Relaxed crystal structures

TiVCu (P4/nmm), relaxed in r2SCAN:
{"group": "P4/nmm", "origin": 2, "cell": {"a": 3.109, "c": 8.692}, "sites": [["Ti", "2c", 0.25, 0.25, 0.2382], ["V", "2c", 0.25, 0.25, 0.5799], ["Cu", "2c", 0.25, 0.25, 0.9269]]}

PdAu (Pmma), no spin, relaxed in r2SCAN:
{"group": "Pmma", "cell": {"a": 4.71, "b": 2.846, "c": 4.844}, "sites": [["Pd", "2e", 0.25, 0, 0.1764], ["Au", "2f", 0.25, 0.5, 0.6795]]}

Ti3Tc2Pd (P4/mmm), relaxed in r2SCAN:
{"group": "P4/mmm", "cell": {"a": 3.121, "c": 9.28}, "sites": [["Ti", "1a", 0, 0, 0], ["Ti", "2g", 0, 0, 0.3209], ["Tc", "2h", 0.5, 0.5, 0.1697], ["Pd", "1d", 0.5, 0.5, 0.5]]}

Ti3Tc2Pd (P-3m1), relaxed in r2SCAN:
{"group": "P-3m1", "cell": {"a": 4.38, "c": 5.387}, "sites": [["Pd", "1a", 0, 0, 0], ["Ti", "1b", 0, 0, 0.5], ["Ti", "2d", "1/3", "2/3", 0.1785], ["Tc", "2d", "1/3", "2/3", 0.6713]]}

Ti2AuBe2 (P4/mbm), relaxed in r2SCAN:
{"group": "P4/mbm", "cell": {"a": 6.113, "c": 3.527}, "sites": [["Ti", "4g", 0.1675, 0.6675, 0], ["Au", "2b", 0, 0, 0.5], ["Be", "4h", 0.3742, 0.8742, 0.5]]}

Ti3Be2 (P4/mbm), no spin, relaxed in r2SCAN:
{"group": "P4/mbm", "cell": {"a": 6.343, "c": 3.46}, "sites": [["Ti", "4g", 0.179, 0.679, 0], ["Ti", "2b", 0, 0, 0.5], ["Be", "4h", 0.3833, 0.8833, 0.5]]}

Ti2AuBe2 (P4/mbm), relaxed in PBEsol:
{"group": "P4/mbm", "cell": {"a": 6.078, "c": 3.497}, "sites": [["Ti", "4g", 0.1678, 0.6678, 0], ["Au", "2b", 0, 0, 0.5], ["Be", "4h", 0.3741, 0.8741, 0.5]]}

Ti2AgBe2 (P4/mbm), no spin, relaxed in r2SCAN:
{"group": "P4/mbm", "cell": {"a": 6.216, "c": 3.465}, "sites": [["Ti", "4g", 0.1665, 0.6665, 0], ["Ag", "2b", 0, 0, 0.5], ["Be", "4h", 0.3746, 0.8746, 0.5]]}

Ti2IrGa3 (P63/mmc), no spin, relaxed in r2SCAN:
{"group": "P6_3/mmc", "cell": {"a": 5.062, "c": 8.159}, "sites": [["Ti", "4f", "1/3", "2/3", 0.0679], ["Ir", "2a", 0, 0, 0], ["Ga", "6h", 0.8288, 0.6576, 0.25]]}
